Relaxed crystal structures

AgSnSe2 (R-3m), relaxed in HSEsol:
{"group": "R-3m", "cell": {"a": 3.985, "c": 19.314}, "sites": [["Ag", "3a", 0, 0, 0], ["Sn", "3b", 0, 0, 0.5], ["Se", "6c", 0, 0, 0.252]]}

AgSn2SbSe4 (Cmmm), relaxed in HSEsol:
{"group": "Cmmm", "cell": {"a": 11.607, "b": 8.225, "c": 4.115}, "sites": [["Ag", "2a", 0, 0, 0], ["Sb", "2b", 0.5, 0, 0], ["Sn", "4f", 0.25, 0.25, 0.5], ["Se", "4g", 0.2489, 0, 0], ["Se", "4j", 0, 0.2512, 0.5]]}

AgBiSnSe3 (P3m1), relaxed in HSEsol:
{"group": "P3m1", "cell": {"a": 4.14, "c": 10.064}, "sites": [["Ag", "1a", 0, 0, 0], ["Se", "1b", "1/3", "2/3", 0.157], ["Sn", "1c", "2/3", "1/3", 0.3108], ["Se", "1a", 0, 0, 0.5124], ["Bi", "1b", "1/3", "2/3", 0.6792], ["Se", "1c", "2/3", "1/3", 0.8489]]}

AgSn2SbSe4 (C2/m), relaxed in HSEsol:
{"group": "C2/m", "cell": {"a": 13.568, "b": 4.131, "c": 7.144, "beta": 100.04}, "sites": [["Ag", "2a", 0, 0, 0], ["Sb", "2d", 0, 0.5, 0.5], ["Sn", "4i", 0.2437, 0, 0.7539], ["Se", "4i", 0.3815, 0, 0.1313], ["Se", "4i", 0.1192, 0, 0.3776]]}

AgSn2SbSe4 (R-3m), relaxed in HSEsol:
{"group": "R-3m", "cell": {"a": 4.1, "c": 40.856}, "sites": [["Ag", "3a", 0, 0, 0], ["Sb", "3b", 0, 0, 0.5], ["Sn", "6c", 0, 0, 0.256], ["Se", "6c", 0, 0, 0.3722], ["Se", "6c", 0, 0, 0.1268]]}

YAgSn2Se4 (C2/m), relaxed in HSEsol:
{"group": "C2/m", "cell": {"a": 13.973, "b": 4.103, "c": 7.213, "beta": 97.54}, "sites": [["Ag", "2a", 0, 0, 0], ["Y", "2d", 0, 0.5, 0.5], ["Sn", "4i", 0.2298, 0, 0.7508], ["Se", "4i", 0.3927, 0, 0.1362], ["Se", "4i", 0.1246, 0, 0.3964]]}

NaYSn2Se4 (C2/m), relaxed in HSEsol:
{"group": "C2/m", "cell": {"a": 14.187, "b": 4.113, "c": 7.516, "beta": 101.44}, "sites": [["Na", "2a", 0, 0, 0], ["Y", "2d", 0, 0.5, 0.5], ["Sn", "4i", 0.2341, 0, 0.7432], ["Se", "4i", 0.3791, 0, 0.1496], ["Se", "4i", 0.1177, 0, 0.3968]]}

AgBiSn2Se4 (C2/m), relaxed in HSEsol:
{"group": "C2/m", "cell": {"a": 13.703, "b": 4.143, "c": 7.208, "beta": 99.92}, "sites": [["Ag", "2a", 0, 0, 0], ["Bi", "2d", 0, 0.5, 0.5], ["Sn", "4i", 0.2422, 0, 0.7546], ["Se", "4i", 0.3813, 0, 0.1228], ["Se", "4i", 0.1226, 0, 0.3732]]}

AgBiSn2Se4 (R3m), relaxed in HSEsol:
{"group": "R3m", "cell": {"a": 4.15, "c": 40.742}, "sites": [["Ag", "3a", 0, 0, 0], ["Sn", "3a", 0, 0, 0.7426], ["Sn", "3a", 0, 0, 0.4968], ["Bi", "3a", 0, 0, 0.2542], ["Se", "3a", 0, 0, 0.3715], ["Se", "3a", 0, 0, 0.1256], ["Se", "3a", 0, 0, 0.8794], ["Se", "3a", 0, 0, 0.629]]}

AgBiSn2Se4 (Cm), relaxed in HSEsol:
{"group": "Cm", "cell": {"a": 13.816, "b": 4.151, "c": 7.176, "beta": 98.15}, "sites": [["Ag", "2a", 0, 0, 0], ["Sn", "2a", 0.2527, 0, 0.7765], ["Sn", "2a", 0.5009, 0, 0.5181], ["Bi", "2a", 0.7604, 0, 0.2649], ["Se", "2a", 0.3995, 0, 0.1584], ["Se", "2a", 0.6349, 0, 0.921], ["Se", "2a", 0.1465, 0, 0.4065], ["Se", "2a", 0.8901, 0, 0.6502]]}

AgBiSn2Se4 (P2/m), relaxed in HSEsol:
{"group": "P2/m", "cell": {"a": 7.141, "b": 4.173, "c": 7.102, "beta": 109.01}, "sites": [["Ag", "1a", 0, 0, 0], ["Sn", "1g", 0.5, 0, 0.5], ["Bi", "1e", 0.5, 0.5, 0], ["Sn", "1f", 0, 0.5, 0.5], ["Se", "2m", 0.2425, 0, 0.758], ["Se", "2n", 0.2432, 0.5, 0.2434]]}

AgBiSnSe3 (P3m1), relaxed in HSEsol:
{"group": "P3m1", "cell": {"a": 4.137, "c": 20.095}, "sites": [["Ag", "1a", 0, 0, 0], ["Se", "1b", "1/3", "2/3", 0.0786], ["Sn", "1c", "2/3", "1/3", 0.1537], ["Se", "1a", 0, 0, 0.2563], ["Sn", "1b", "1/3", "2/3", 0.3324], ["Se", "1c", "2/3", "1/3", 0.4313], ["Bi", "1a", 0, 0, 0.5172], ["Se", "1b", "1/3", "2/3", 0.6005], ["Ag", "1c", "2/3", "1/3", 0.6791], ["Se", "1a", 0, 0, 0.7537], ["Bi", "1b", "1/3", "2/3", 0.8387], ["Se", "1c", "2/3", "1/3", 0.9231]]}

AgBiSnSe3 (R3m), relaxed in HSEsol:
{"group": "R3m", "cell": {"a": 4.194, "c": 31.51}, "sites": [["Ag", "3a", 0, 0, 0], ["Sn", "3a", 0, 0, 0.7555], ["Bi", "3a", 0, 0, 0.5362], ["Se", "3a", 0, 0, 0.3704], ["Se", "3a", 0, 0, 0.1466], ["Se", "3a", 0, 0, 0.9179]]}
